Relaxed structures from a DFT study of a Si vacancy near the interface of Si4O5N2 on Si(001)

They can include metastable forms and reference structures, such as a clean host or a free molecule. Learned potentials proposed many of the starting structures, and made any amorphous part.

A periodic cell (H6N22O54Si153, charge +1, net moment 1 μB), relaxed in HSE06:
235
Lattice="11.5491 0 0 0 11.5491 0 -0.5436 -0.5228 28.8671" pbc="T T T"
H 1.629 8.272 0.039
O 10.938 7.239 0.146
O 0.442 11.282 0.418
O 3.308 11.339 0.398
Si 9.298 3.824 0.546
Si 10.343 11.388 0.532
Si 2.168 3.693 0.679
O 5.136 6.115 0.675
Si 4.946 11.266 0.666
Si 4.557 7.621 0.764
Si 5.119 3.322 0.872
Si 9.509 7.426 0.988
Si 1.881 11.409 1.227
Si 2.31 7.809 1.268
Si 9.554 1.778 1.795
O 5.435 8.137 2.037
Si 9.65 9.543 1.96
Si 5.454 5.273 2.079
Si 1.797 5.654 2.081
Si 5.463 1.462 2.191
Si 1.786 1.927 2.245
Si 9.408 5.498 2.213
Si 5.57 9.736 2.396
Si 2.03 9.659 2.745
Si 7.586 1.708 3.268
Si 11.304 1.901 3.415
Si 7.416 5.582 3.408
Si 7.713 9.614 3.37
Si 3.654 5.646 3.543
Si 11.401 5.588 3.451
Si 3.639 1.859 3.605
Si 11.4 9.484 3.566
Si 3.974 9.939 4.186
Si 7.496 3.632 4.728
Si 7.529 7.582 4.698
Si 11.302 -0.061 4.764
Si 11.374 7.516 4.837
Si 7.57 11.433 4.783
Si 11.358 3.729 4.87
Si 3.754 7.626 4.923
Si 3.682 3.753 4.968
Si 5.479 11.179 5.934
Si 1.672 -0.064 6.104
Si 9.42 7.524 6.139
Si 9.436 -0.101 6.209
Si 5.643 3.611 6.204
Si 1.72 3.715 6.245
Si 9.398 3.702 6.166
Si 1.765 7.549 6.184
Si 5.688 7.476 6.204
Si 5.503 1.59 7.399
Si 1.772 9.527 7.446
Si 1.744 1.771 7.547
Si 9.418 5.624 7.541
Si 5.632 9.422 7.514
Si 9.455 9.474 7.494
Si 9.421 1.79 7.559
Si 1.752 5.649 7.582
Si 5.66 5.551 7.559
Si 7.44 1.672 8.827
Si -0.155 9.517 8.841
Si 3.669 9.482 8.835
Si 3.672 1.71 8.874
Si 11.358 1.747 8.905
Si 3.705 5.61 8.906
Si 7.537 5.598 8.946
Si 11.357 5.632 8.911
Si 7.547 9.481 8.883
Si 3.689 3.641 10.221
Si 7.481 3.607 10.199
Si -0.161 3.673 10.246
Si -0.152 7.603 10.224
Si 3.66 7.583 10.226
Si -0.166 -0.167 10.284
Si 7.513 -0.179 10.289
Si 7.523 7.566 10.251
Si 3.662 11.357 10.258
Si 9.421 3.591 11.539
Si 5.563 -0.177 11.641
Si 9.454 -0.167 11.645
Si 1.774 3.63 11.6
Si 5.593 3.657 11.596
Si 1.75 7.55 11.628
Si 9.47 7.609 11.578
Si 5.58 7.653 11.585
Si 1.767 -0.189 11.664
Si 9.481 5.585 12.759
Si 5.535 5.675 12.805
Si 1.757 5.567 12.922
Si 1.749 1.738 13.034
Si 5.564 1.741 12.994
Si 9.446 1.744 13.022
Si 9.446 9.483 13.043
Si 1.801 9.446 13.06
Si 5.614 9.509 13.092
Si 7.523 5.76 13.984
Si -0.223 5.415 14.197
Si 3.695 5.655 14.272
Si -0.184 1.696 14.413
Si 7.485 1.71 14.353
Si 3.675 1.797 14.413
Si -0.159 9.405 14.377
Si 3.711 9.445 14.507
Si 7.557 9.614 14.492
Si 7.339 3.852 15.245
Si -0.132 7.336 15.494
Si 7.538 7.522 15.544
Si 3.613 3.796 15.716
Si -0.188 -0.245 15.787
Si 3.729 -0.112 15.796
Si -0.267 3.605 15.801
Si 3.741 7.45 15.838
Si 7.617 -0.023 16.039
Si 9.063 3.846 16.727
Si 5.63 4.433 16.758
Si 9.482 7.055 16.754
Si 5.792 6.783 16.917
Si 1.689 6.858 16.894
Si 1.742 0.178 17.001
H 1.722 1.678 16.985
Si 1.705 4.356 17.039
Si 5.567 -0.045 17.299
N 9.282 5.408 17.404
Si 9.679 -0.048 17.464
O 8.289 2.734 17.735
O 1.39 7.822 18.195
O 5.349 10.11 18.191
O 6.041 3.935 18.299
N 5.637 1.336 18.413
N 9.749 7.62 18.387
O 9.469 10.216 18.428
O 10.234 1.095 18.533
O 1.973 3.698 18.526
O 6.304 6.97 18.469
Si 6.894 2.583 18.578
Si 9.683 6 18.939
Si 1.841 -0.057 19.341
Si 9.384 8.928 19.4
O 11.111 5.442 19.456
O 3.415 8.662 19.544
Si 4.421 9.938 19.537
N 3.554 -0.106 19.599
Si 1.81 8.362 19.655
Si 4.531 1.317 19.782
N 1.041 1.48 19.929
Si 7.133 7.068 19.864
Si 10.868 1.302 20.034
Si 1.914 3.035 20.011
N 7.798 8.667 20.002
N 1.188 9.979 20.021
O 7.399 2.304 20.08
N 8.475 5.932 20.124
N 3.472 2.517 20.563
O 1.35 7.097 20.65
O 10.381 9.016 20.729
O 7.552 -0.306 20.816
Si 0.434 5.704 20.802
O 5.408 9.704 20.793
O 10.628 -0.025 20.914
O 10.146 2.47 20.902
O 1.314 4.296 20.948
H 6.125 6.848 20.905
Si 7.009 9.739 21.061
Si 7.041 1.185 21.219
Si -0.085 10.171 21.164
N 5.361 1.163 21.328
Si 9.005 5.652 21.73
N 10.744 5.888 22.026
H 2.897 0.515 22.086
Si 3.875 1.606 22.067
O 8.645 4.155 22.214
Si 9.25 2.664 22.261
O 7.978 1.665 22.442
O 8.068 6.678 22.572
O 7.296 9.256 22.593
O 0.572 10.326 22.655
Si 7.207 7.814 23.322
O 5.619 7.439 23.404
O 3.959 2.027 23.646
O 10.15 2.433 23.575
H 1.339 4.862 23.697
Si 10.949 6.182 23.714
O 10.779 7.765 24.071
Si 1.024 10.864 24.146
N 0.851 5.494 24.316
O 2.521 -0.071 24.383
H 7.045 4.389 24.363
O 3.222 8.085 24.401
O 9.638 5.555 24.459
O 0.047 0.519 24.579
Si 4.707 7.52 24.736
Si 3.59 1.036 24.921
Si 10.506 1.644 24.932
N 7.811 7.76 24.929
N 0.888 9.476 25.143
N 7.101 4.957 25.196
Si 8.371 6.101 25.313
Si 10.907 8.757 25.349
O 4.607 6.038 25.425
O 4.918 0.272 25.457
O 9.783 9.905 25.457
O 9.24 0.916 25.638
Si 2.191 8.489 25.603
N 5.373 8.63 25.877
O -0.468 2.735 25.969
Si 1.335 5.551 25.969
O 3.051 1.955 26.146
Si 7.059 8.843 26.061
N 7.282 10.568 26.084
Si 5.739 5.155 26.208
O 1.808 7.065 26.286
Si 8.922 11.015 26.277
O 2.458 4.463 26.394
Si 5.93 -0.068 26.692
O 10.89 7.907 26.72
O 2.951 9.35 26.73
N 5.085 3.689 26.846
N 8.862 6.17 26.937
Si 3.39 3.297 27.018
N -0.023 5.239 26.984
Si 4.457 9.115 27.23
Si -0.432 3.604 27.319
O 6.468 1.312 27.357
Si 10.454 6.503 27.405
O 6.298 6.033 27.465
O 7.462 8.387 27.573
N 5.09 10.564 27.929
O 9.302 10.995 27.862
Si 6.038 2.754 27.978
Si 7.637 6.804 27.953
O 9.778 3.528 28.189
O 0.646 2.905 28.29
O 4.428 7.966 28.353
O 7.348 3.455 28.6
N 3.146 3.033 28.75

A periodic cell (H6N22O54Si153), relaxed in HSE06:
235
Lattice="11.5491 0 0 0 11.5491 0 -0.5436 -0.5228 28.8671" pbc="T T T"
H 1.676 8.283 0.083
O 10.949 7.236 0.158
O 0.433 11.288 0.45
O 3.282 11.3 0.408
Si 9.265 3.813 0.55
Si 10.334 11.391 0.555
Si 2.143 3.683 0.731
O 5.08 6.048 0.658
Si 4.919 11.245 0.714
Si 4.582 7.582 0.76
Si 5.05 3.214 0.935
Si 9.524 7.431 1.011
Si 2.348 7.823 1.321
Si 1.871 11.418 1.267
Si 9.473 1.772 1.798
O 5.586 8.078 1.942
Si 9.686 9.544 1.984
Si 5.436 5.214 2.062
Si 1.803 5.663 2.096
Si 9.413 5.491 2.215
Si 1.772 1.933 2.302
Si 5.236 1.404 2.371
Si 5.637 9.675 2.352
Si 2.072 9.675 2.792
Si 7.476 1.687 3.271
Si 11.242 1.919 3.386
Si 7.403 5.562 3.389
Si 7.75 9.609 3.373
Si 11.404 5.605 3.46
Si 3.66 5.578 3.55
Si 11.433 9.52 3.593
Si 3.345 1.567 3.987
Si 4.084 9.824 4.143
Si 7.466 3.62 4.724
Si 7.545 7.567 4.686
Si 11.337 -0.001 4.77
Si 11.396 7.539 4.838
Si 7.593 11.426 4.788
Si 11.346 3.741 4.868
Si 3.799 7.561 4.899
Si 3.63 3.694 4.965
Si 1.893 0.205 5.832
Si 5.502 11.118 5.898
Si 9.438 7.539 6.133
Si 9.468 -0.077 6.194
Si 5.608 3.593 6.192
Si 9.38 3.716 6.154
Si 5.715 7.452 6.208
Si 1.807 7.63 6.158
Si 1.7 3.8 6.269
Si 1.868 9.708 7.282
Si 5.498 1.56 7.368
Si 1.722 1.831 7.522
Si 9.424 5.639 7.532
Si 5.678 9.41 7.507
Si 9.49 9.5 7.477
Si 9.416 1.808 7.552
Si 5.669 5.532 7.555
Si 1.754 5.741 7.579
Si -0.064 9.588 8.744
Si 3.664 1.734 8.84
Si 7.432 1.677 8.808
Si 3.688 9.521 8.782
Si 11.361 1.782 8.887
Si 3.711 5.637 8.895
Si 7.545 5.603 8.941
Si 11.364 5.677 8.904
Si 7.586 9.489 8.874
Si 3.673 -0.168 10.229
Si 7.49 3.612 10.189
Si -0.15 3.705 10.228
Si 3.697 3.66 10.2
Si 3.668 7.624 10.193
Si 7.542 7.579 10.24
Si -0.12 7.674 10.171
Si 7.526 -0.168 10.276
Si -0.15 -0.141 10.252
Si 9.435 3.614 11.525
Si 9.502 7.646 11.546
Si 1.779 -0.169 11.64
Si 5.571 -0.156 11.621
Si 9.472 -0.149 11.622
Si 1.785 3.65 11.583
Si 5.6 3.68 11.582
Si 1.763 7.578 11.602
Si 5.589 7.682 11.56
Si 9.5 5.617 12.734
Si 5.543 5.703 12.786
Si 1.767 5.592 12.901
Si 1.759 1.756 13.018
Si 5.573 1.761 12.979
Si 9.462 1.762 13.004
Si 1.809 9.469 13.043
Si 9.457 9.506 13.029
Si 5.621 9.532 13.077
Si 7.539 5.788 13.961
Si -0.211 5.436 14.182
Si 7.498 1.73 14.337
Si 3.704 5.676 14.257
Si -0.173 1.711 14.401
Si 3.684 1.815 14.399
Si -0.15 9.423 14.367
Si 3.718 9.463 14.493
Si 7.566 9.633 14.478
Si 7.356 3.877 15.226
Si -0.125 7.352 15.488
Si 7.548 7.541 15.534
Si 3.624 3.814 15.703
Si -0.184 -0.228 15.782
Si 3.734 -0.095 15.785
Si -0.256 3.623 15.788
Si 3.748 7.468 15.828
Si 7.622 -0.004 16.029
Si 9.072 3.861 16.717
Si 5.644 4.449 16.743
Si 9.489 7.069 16.75
Si 5.802 6.799 16.906
Si 1.698 6.87 16.886
Si 1.748 0.192 16.995
H 1.729 1.691 16.991
Si 1.716 4.367 17.032
Si 5.57 -0.03 17.29
N 9.288 5.421 17.402
Si 9.681 -0.034 17.462
O 8.296 2.748 17.727
O 1.395 7.826 18.195
O 5.351 10.124 18.187
O 6.051 3.946 18.288
N 5.638 1.349 18.411
N 9.748 7.633 18.388
O 9.468 10.229 18.429
O 10.233 1.105 18.541
O 1.981 3.711 18.525
O 6.314 6.983 18.462
Si 6.901 2.591 18.57
Si 9.683 6.012 18.938
Si 1.843 -0.047 19.335
Si 9.384 8.941 19.4
O 11.109 5.455 19.463
O 3.417 8.673 19.541
Si 4.423 9.95 19.532
N 3.556 -0.095 19.599
Si 1.812 8.37 19.653
Si 4.534 1.329 19.782
N 1.044 1.491 19.927
Si 7.135 7.076 19.861
Si 10.871 1.31 20.039
Si 1.918 3.046 20.01
N 7.8 8.675 20.008
N 1.191 9.988 20.017
O 7.409 2.301 20.07
N 8.476 5.941 20.125
N 3.473 2.524 20.569
O 1.348 7.109 20.653
O 10.383 9.025 20.728
O 7.554 -0.307 20.834
Si 0.431 5.714 20.809
O 5.407 9.713 20.789
O 10.636 -0.018 20.919
O 10.155 2.474 20.918
O 1.315 4.307 20.947
H 6.122 6.855 20.897
Si 7.006 9.739 21.071
Si 7.046 1.191 21.218
Si -0.08 10.176 21.165
N 5.365 1.174 21.326
Si 9.002 5.658 21.734
N 10.741 5.891 22.035
H 2.904 0.512 22.083
Si 3.879 1.606 22.072
O 8.646 4.158 22.213
Si 9.255 2.669 22.276
O 7.98 1.673 22.442
O 8.056 6.678 22.572
O 7.273 9.244 22.603
O 0.58 10.322 22.654
Si 7.191 7.803 23.339
O 5.606 7.415 23.426
O 10.143 2.438 23.598
O 3.962 2.015 23.653
H 1.318 4.849 23.717
Si 10.934 6.176 23.731
O 10.763 7.759 24.079
Si 1.022 10.855 24.152
N 0.832 5.482 24.336
O 2.515 -0.072 24.388
H 7.027 4.369 24.411
O 3.214 8.053 24.418
O 9.616 5.551 24.466
O 0.036 0.508 24.573
Si 4.701 7.5 24.767
Si 3.586 1.032 24.938
N 7.796 7.752 24.944
Si 10.504 1.636 24.951
N 0.88 9.463 25.142
N 7.09 4.942 25.24
Si 8.356 6.093 25.339
Si 10.896 8.751 25.358
O 4.91 0.268 25.48
O 4.608 6.024 25.467
O 9.772 9.899 25.466
O 9.236 0.906 25.648
Si 2.179 8.473 25.615
N 5.361 8.63 25.889
O -0.45 2.71 25.994
Si 1.317 5.534 25.994
Si 7.045 8.838 26.078
N 7.271 10.563 26.104
O 3.039 1.955 26.151
Si 5.731 5.135 26.266
O 1.79 7.051 26.301
Si 8.914 11.007 26.296
O 2.439 4.449 26.419
Si 5.916 -0.079 26.725
O 10.887 7.896 26.724
O 2.938 9.353 26.725
N 5.064 3.674 26.906
N -0.045 5.22 26.998
N 8.856 6.175 26.956
Si 3.368 3.284 27.058
Si 4.437 9.109 27.247
Si -0.463 3.586 27.348
O 6.463 1.301 27.381
Si 10.45 6.498 27.422
O 6.301 6.024 27.508
O 7.449 8.383 27.589
O 9.307 10.985 27.873
Si 5.994 2.716 28.047
Si 7.638 6.806 27.986
N 5.069 10.555 27.957
O 9.701 3.497 28.143
O 4.384 7.913 28.315
O 0.576 2.904 28.368
O 7.286 3.459 28.657
N 3.103 2.997 28.77

A periodic cell (H6N22O54Si153, charge -1, net moment 1 μB), relaxed in HSE06:
235
Lattice="11.5491 0 0 0 11.5491 0 -0.5436 -0.5228 28.8671" pbc="T T T"
O 10.885 7.246 0.161
O 3.279 11.28 0.429
O 0.428 11.164 0.493
Si 2.208 3.557 0.644
Si 9.321 3.8 0.574
Si 10.335 11.336 0.573
Si 4.915 11.373 0.723
Si 5.232 3.49 0.821
O 5.431 6.443 0.911
Si 4.484 7.753 0.945
Si 9.454 7.394 1.02
Si 2.191 7.62 1.14
Si 1.877 11.225 1.329
Si 9.598 1.752 1.822
Si 1.767 5.493 2.026
Si 9.514 9.521 1.978
Si 5.524 1.643 2.084
Si 1.877 1.812 2.231
Si 5.502 5.356 2.155
Si 9.368 5.464 2.246
O 4.94 8.446 2.355
Si 5.332 10.012 2.654
Si 1.991 9.318 2.768
Si 7.619 1.708 3.261
Si 11.392 1.833 3.411
Si 11.39 5.52 3.443
Si 7.574 9.64 3.396
Si 3.598 5.557 3.536
Si 7.423 5.574 3.505
Si 11.334 9.398 3.499
Si 3.757 1.709 3.607
Si 3.929 11.106 4.515
Si 3.482 7.649 4.668
Si 7.437 7.613 4.723
Si 11.429 11.388 4.742
Si 7.675 -0.086 4.819
Si 7.52 3.603 4.769
Si 11.291 7.462 4.822
Si 3.701 3.654 4.903
Si 11.385 3.661 4.864
Si 1.92 11.235 5.942
Si 5.466 7.579 6.042
Si 9.351 7.508 6.136
Si 5.673 11.385 6.09
Si 1.763 3.61 6.22
Si 5.637 3.656 6.205
Si 9.434 3.662 6.178
Si 1.69 7.449 6.159
Si 9.566 11.426 6.179
Si 1.831 1.597 7.428
Si 1.738 9.423 7.438
Si 5.623 1.708 7.516
Si 9.403 5.603 7.532
Si 5.608 5.656 7.469
Si 5.608 9.463 7.464
Si 9.456 9.458 7.486
Si 9.494 1.751 7.565
Si 1.735 5.559 7.553
Si -0.085 1.685 8.85
Si -0.155 9.464 8.838
Si 3.656 9.463 8.808
Si 7.524 9.46 8.848
Si 3.696 1.696 8.859
Si 7.537 1.709 8.884
Si 3.693 5.601 8.875
Si 7.493 5.612 8.896
Si 11.353 5.587 8.898
Si -0.134 3.617 10.21
Si 3.69 3.632 10.199
Si 7.511 3.645 10.209
Si -0.15 7.562 10.218
Si 3.668 7.571 10.206
Si 7.533 7.559 10.232
Si 3.665 11.338 10.239
Si -0.153 11.346 10.267
Si 7.52 11.351 10.274
Si 9.455 3.588 11.529
Si 5.567 -0.195 11.625
Si 9.465 -0.188 11.629
Si 1.785 3.627 11.588
Si 5.6 3.643 11.579
Si 1.759 7.538 11.615
Si 5.588 7.633 11.568
Si 9.477 7.584 11.57
Si 1.774 -0.203 11.653
Si 9.505 5.571 12.762
Si 5.545 5.659 12.795
Si 1.766 5.561 12.916
Si 1.752 1.73 13.02
Si 5.565 1.727 12.98
Si 9.445 1.73 13.004
Si 9.457 9.467 13.033
Si 1.808 9.435 13.052
Si 5.62 9.493 13.079
Si 7.537 5.737 13.973
Si -0.207 5.419 14.204
Si 7.487 1.698 14.343
Si 3.706 5.646 14.266
Si -0.183 1.693 14.4
Si 3.676 1.788 14.404
Si -0.152 9.399 14.374
Si 3.718 9.435 14.498
Si 7.564 9.598 14.48
Si 7.343 3.838 15.244
Si -0.123 7.336 15.504
Si 7.548 7.506 15.533
Si 3.615 3.788 15.711
Si -0.187 -0.245 15.781
Si 3.73 -0.121 15.791
Si -0.263 3.601 15.798
Si 3.747 7.443 15.833
Si 7.617 -0.035 16.032
Si 9.065 3.843 16.727
Si 5.63 4.429 16.749
Si 9.487 7.05 16.756
Si 5.8 6.778 16.908
Si 1.699 6.858 16.898
Si 1.743 0.171 17.001
H 1.729 1.671 17.002
Si 1.708 4.352 17.036
Si 5.567 -0.05 17.295
N 9.278 5.404 17.414
Si 9.68 -0.048 17.459
O 8.29 2.734 17.744
O 1.405 7.822 18.207
O 5.347 10.111 18.203
O 6.035 3.936 18.299
N 5.634 1.335 18.415
N 9.747 7.619 18.394
O 9.484 10.217 18.433
O 10.229 1.095 18.538
O 1.972 3.702 18.532
O 6.309 6.972 18.465
Si 6.889 2.585 18.574
Si 9.675 6 18.947
Si 1.835 -0.058 19.343
Si 9.387 8.93 19.402
O 11.103 5.443 19.467
Si 4.422 9.943 19.549
N 3.548 -0.105 19.607
O 3.417 8.666 19.571
Si 1.81 8.364 19.669
Si 4.526 1.319 19.781
N 1.034 1.483 19.935
Si 7.13 7.079 19.863
Si 10.86 1.304 20.038
Si 1.908 3.037 20.014
N 7.798 8.678 20.001
N 1.187 9.98 20.04
O 7.388 2.318 20.081
N 8.468 5.943 20.136
N 3.466 2.518 20.566
O 1.347 7.098 20.661
O 10.378 9.02 20.738
O 7.554 -0.292 20.807
Si 0.424 5.708 20.813
O 5.415 9.715 20.803
O 10.622 -0.022 20.92
O 10.134 2.472 20.906
H 6.117 6.867 20.901
O 1.304 4.296 20.954
Si 7.018 9.752 21.064
Si 7.034 1.195 21.215
Si -0.09 10.176 21.182
N 5.356 1.162 21.326
Si 8.993 5.675 21.747
N 10.734 5.906 22.03
H 2.894 0.512 22.086
Si 3.872 1.602 22.07
O 8.639 4.169 22.218
Si 9.238 2.675 22.267
O 7.963 1.679 22.441
O 8.047 6.707 22.575
O 7.326 9.286 22.595
O 0.553 10.344 22.677
Si 7.21 7.855 23.349
O 5.612 7.537 23.43
O 3.963 2.02 23.645
O 10.132 2.43 23.578
H 1.228 4.763 23.735
Si 10.947 6.208 23.719
O 10.799 7.791 24.07
Si 1.006 10.885 24.174
H 7.06 4.417 24.318
N 0.841 5.5 24.307
O 2.505 -0.053 24.386
O 9.624 5.592 24.446
O 3.227 8.169 24.416
O 0.034 0.548 24.602
Si 4.698 7.579 24.768
Si 3.592 1.038 24.933
Si 10.469 1.655 24.954
N 7.805 7.787 24.954
N 7.088 4.997 25.142
N 0.876 9.504 25.177
Si 8.364 6.12 25.323
O 4.587 6.067 25.375
Si 10.901 8.763 25.372
O 4.907 0.251 25.456
O 9.773 9.908 25.47
O 9.21 0.904 25.639
Si 2.189 8.523 25.628
O 10.987 2.776 25.98
Si 1.334 5.558 25.964
N 5.354 8.623 25.971
O 3.056 1.969 26.14
Si 7.044 8.844 26.117
N 7.268 10.565 26.127
Si 5.721 5.178 26.15
O 1.797 7.077 26.243
O 2.472 4.474 26.336
Si 8.912 11.008 26.313
Si 5.91 -0.056 26.721
O 10.87 7.882 26.717
N 5.1 3.706 26.764
O 2.938 9.335 26.789
N 8.851 6.141 26.943
Si 3.408 3.325 27.002
N -0.002 5.24 27.004
O 6.45 1.344 27.319
Si 4.44 9.146 27.331
Si -0.373 3.595 27.356
O 6.27 6.052 27.41
Si 10.441 6.483 27.43
O 7.485 8.365 27.604
Si 6.091 2.818 27.923
O 9.331 10.992 27.879
Si 7.615 6.767 27.972
N 5.066 10.618 27.968
O 0.781 2.813 28.155
O 7.493 3.437 28.432
O 9.95 3.572 28.371
O 4.432 8.109 28.551
N 3.214 3.115 28.727
H 1.112 7.456 28.681

A periodic cell (H6N22O54Si153, charge -2), relaxed in HSE06:
235
Lattice="11.5491 0 0 0 11.5491 0 -0.5436 -0.5228 28.8671" pbc="T T T"
H 1.615 8.171 0.009
O 10.903 7.252 0.155
O 0.413 11.305 0.356
O 3.286 11.374 0.364
Si 10.325 11.395 0.546
Si 9.316 3.822 0.579
Si 2.209 3.678 0.68
Si 4.924 11.356 0.702
Si 5.215 3.444 0.85
O 5.295 6.335 0.831
Si 4.515 7.748 0.911
Si 9.481 7.429 1.025
Si 1.848 11.39 1.211
Si 2.253 7.806 1.293
Si 9.578 1.777 1.832
Si 9.586 9.557 1.981
Si 5.49 1.594 2.116
Si 5.477 5.337 2.147
Si 1.818 5.62 2.084
Si 1.866 1.914 2.223
Si 9.391 5.492 2.246
O 5.152 8.369 2.268
Si 5.392 9.968 2.597
Si 2.03 9.665 2.771
Si 7.593 1.704 3.267
Si 11.383 1.856 3.413
Si 7.626 9.657 3.371
Si 7.423 5.591 3.478
Si 11.413 5.557 3.456
Si 11.385 9.468 3.528
Si 3.704 1.579 3.634
Si 3.64 5.555 3.613
Si 3.726 10.829 4.328
Si 7.476 7.619 4.716
Si 7.504 3.612 4.754
Si 11.369 7.499 4.828
Si 3.645 7.649 4.76
Si 11.384 11.437 4.791
Si 7.613 11.456 4.824
Si 3.694 3.575 4.888
Si 11.387 3.683 4.867
Si 1.882 11.254 5.966
Si 5.531 11.302 5.978
Si 5.554 7.505 6.121
Si 9.4 7.522 6.121
Si 9.504 -0.109 6.191
Si 1.765 3.602 6.227
Si 5.626 3.607 6.202
Si 9.424 3.671 6.168
Si 1.777 7.447 6.166
Si 1.802 1.597 7.448
Si 1.723 9.426 7.444
Si 5.589 1.624 7.463
Si 5.647 5.588 7.503
Si 9.418 5.61 7.524
Si 5.609 9.448 7.456
Si 9.452 9.462 7.49
Si 9.468 1.763 7.57
Si 1.74 5.558 7.556
Si 3.689 1.686 8.85
Si -0.161 9.45 8.846
Si 3.653 9.455 8.8
Si 7.517 9.455 8.847
Si -0.109 1.686 8.86
Si 7.499 1.685 8.863
Si 3.703 5.586 8.875
Si 7.522 5.581 8.915
Si 11.358 5.574 8.903
Si -0.147 3.61 10.222
Si 3.691 3.618 10.197
Si 7.512 3.611 10.212
Si -0.161 7.549 10.223
Si 7.528 7.547 10.229
Si 3.664 7.563 10.2
Si 3.663 11.329 10.232
Si -0.161 11.337 10.268
Si 7.521 11.341 10.274
Si 9.448 3.566 11.541
Si 1.773 -0.211 11.648
Si 5.564 -0.202 11.621
Si 9.461 -0.197 11.633
Si 1.783 3.615 11.586
Si 5.598 3.635 11.579
Si 1.756 7.527 11.612
Si 5.583 7.624 11.565
Si 9.468 7.569 11.575
Si 9.492 5.555 12.764
Si 5.542 5.652 12.795
Si 1.763 5.55 12.913
Si 1.751 1.72 13.02
Si 5.565 1.718 12.979
Si 9.446 1.714 13.016
Si 1.805 9.426 13.048
Si 9.453 9.455 13.034
Si 5.618 9.486 13.075
Si 7.529 5.729 13.979
Si -0.212 5.407 14.2
Si 7.484 1.689 14.348
Si 3.702 5.637 14.265
Si -0.182 1.682 14.404
Si 3.675 1.781 14.402
Si -0.153 9.389 14.372
Si 3.716 9.428 14.495
Si 7.561 9.59 14.481
Si 7.339 3.83 15.249
Si -0.125 7.326 15.5
Si 7.544 7.5 15.536
Si 3.613 3.78 15.712
Si -0.185 -0.257 15.783
Si 3.732 -0.128 15.79
Si -0.265 3.592 15.798
Si 3.746 7.436 15.831
Si 7.617 -0.043 16.034
Si 9.065 3.837 16.727
Si 5.627 4.421 16.753
Si 9.486 7.045 16.752
Si 5.797 6.77 16.909
Si 1.698 6.85 16.893
Si 1.745 0.164 17
H 1.729 1.664 17.007
Si 1.705 4.345 17.033
Si 5.568 -0.055 17.294
N 9.279 5.399 17.415
Si 9.681 -0.055 17.456
O 8.291 2.733 17.752
O 1.403 7.814 18.206
O 5.346 10.106 18.205
O 6.032 3.93 18.307
N 5.636 1.328 18.42
N 9.749 7.615 18.394
O 9.486 10.215 18.439
O 10.23 1.091 18.537
O 1.97 3.699 18.535
O 6.306 6.966 18.469
Si 6.889 2.581 18.578
Si 9.676 5.996 18.944
Si 1.836 -0.062 19.339
Si 9.389 8.925 19.402
O 11.104 5.439 19.47
Si 4.421 9.939 19.549
N 3.549 -0.109 19.612
O 3.416 8.662 19.571
Si 1.809 8.359 19.665
Si 4.528 1.315 19.785
N 1.035 1.478 19.936
Si 7.131 7.074 19.862
Si 10.86 1.3 20.035
Si 1.908 3.034 20.014
N 7.798 8.675 20
N 1.185 9.976 20.034
O 7.388 2.315 20.086
N 8.47 5.939 20.134
N 3.466 2.515 20.566
O 1.348 7.095 20.661
O 10.379 9.017 20.739
O 7.551 -0.294 20.81
Si 0.425 5.705 20.816
O 5.413 9.711 20.802
O 10.621 -0.026 20.916
O 10.139 2.469 20.906
H 6.119 6.862 20.902
O 1.305 4.293 20.956
Si 7.016 9.748 21.062
Si 7.035 1.193 21.221
Si -0.088 10.174 21.179
N 5.356 1.164 21.332
Si 8.996 5.673 21.746
N 10.736 5.906 22.033
H 2.9 0.508 22.087
Si 3.87 1.606 22.073
O 8.639 4.167 22.212
Si 9.244 2.675 22.268
O 7.972 1.675 22.443
O 8.047 6.704 22.565
O 7.32 9.28 22.591
O 0.563 10.349 22.669
Si 7.205 7.846 23.342
O 5.609 7.515 23.414
O 3.946 2.043 23.64
O 10.141 2.448 23.58
H 1.241 4.784 23.736
Si 10.946 6.213 23.724
O 10.791 7.797 24.071
Si 1.01 10.892 24.169
H 7.062 4.41 24.34
N 0.846 5.516 24.309
O 2.502 -0.034 24.386
O 9.621 5.593 24.442
O 3.221 8.146 24.404
O 0.031 0.551 24.586
Si 4.698 7.567 24.757
Si 3.585 1.062 24.938
N 7.807 7.788 24.94
Si 10.479 1.666 24.955
N 7.092 4.998 25.158
N 0.88 9.507 25.162
Si 8.364 6.126 25.326
O 4.907 0.279 25.437
O 4.596 6.063 25.382
Si 10.9 8.777 25.37
O 9.777 9.927 25.465
O 9.211 0.921 25.623
Si 2.191 8.524 25.62
N 5.357 8.631 25.932
O 11.023 2.77 25.984
Si 1.335 5.57 25.971
O 3.053 1.991 26.146
Si 7.043 8.857 26.093
N 7.259 10.578 26.076
Si 5.728 5.182 26.175
O 2.473 4.489 26.345
O 1.797 7.089 26.257
Si 8.896 11.026 26.294
Si 5.908 -0.047 26.702
O 10.876 7.905 26.717
N 5.1 3.714 26.787
O 2.948 9.355 26.759
N 8.856 6.168 26.941
Si 3.406 3.341 27.026
N -0.013 5.256 26.989
O 6.455 1.35 27.305
Si 4.449 9.145 27.302
Si -0.381 3.614 27.356
O 6.286 6.07 27.418
Si 10.446 6.504 27.427
O 7.484 8.391 27.582
Si 6.078 2.808 27.948
N 5.078 10.61 27.936
O 9.256 11.019 27.867
Si 7.627 6.8 27.976
O 0.775 2.894 28.196
O 9.906 3.565 28.321
O 7.464 3.452 28.465
O 4.438 8.054 28.47
N 3.209 3.133 28.743
